Relaxed point defects in Zr6AlC4 (Cmcm)

Each is one defect in a periodic cell, named by the atoms that it adds and removes. Nearby atoms may have rearranged, and its site needn't be the most stable one. Unless it was free, the lattice is the bulk crystal's, which may come from another functional.

One interstitial He atom (Al4C16HeZr24), relaxed in r2SCAN with the lattice free:
45
Lattice="6.7863 0.001 0 16.9657 0.0024 -17.7538 18.6631 5.648 -17.7538" pbc="T T T"
Zr 33.942 5.199 -32.887
Zr 37.321 5.153 -32.945
Zr 33.942 5.199 -29.258
Zr 30.535 5.152 -29.2
C 30.543 4.035 -27.316
C 33.933 4.041 -27.332
Zr 28.837 5.612 -26.62
Zr 32.244 5.613 -26.623
Zr 27.147 3.062 -25.246
Zr 30.542 3.061 -25.242
C 25.451 4.604 -24.471
C 28.845 4.605 -24.47
Al 23.753 1.777 -22.196
Al 27.146 1.778 -22.196
Zr 25.451 3.977 -22.194
Zr 28.844 3.977 -22.197
C 22.058 4.603 -19.92
C 25.451 4.605 -19.922
Zr 20.363 3.06 -19.149
Zr 23.754 3.061 -19.145
C 18.664 1.533 -18.464
C 22.059 1.533 -18.464
Zr 22.065 5.611 -17.768
Zr 25.444 5.612 -17.771
C 20.364 4.034 -17.076
C 23.754 4.04 -17.059
Zr 18.662 2.512 -16.385
Zr 22.063 2.513 -16.378
C 16.982 0.965 -15.596
C 20.348 0.964 -15.592
He 18.661 0.588 -13.319
Zr 16.861 1.645 -13.319
Zr 13.683 1.651 -13.319
Al 15.289 3.836 -13.319
Al 18.65 3.755 -13.319
C 13.562 0.963 -11.045
C 16.982 0.965 -11.042
Zr 11.876 2.511 -10.253
Zr 15.277 2.512 -10.26
C 8.486 1.531 -8.174
C 11.878 1.532 -8.173
Zr 8.484 0.377 -6.243
Zr 11.879 0.378 -6.244
Zr 5.091 0.377 -2.641
Zr 8.485 0.377 -2.64
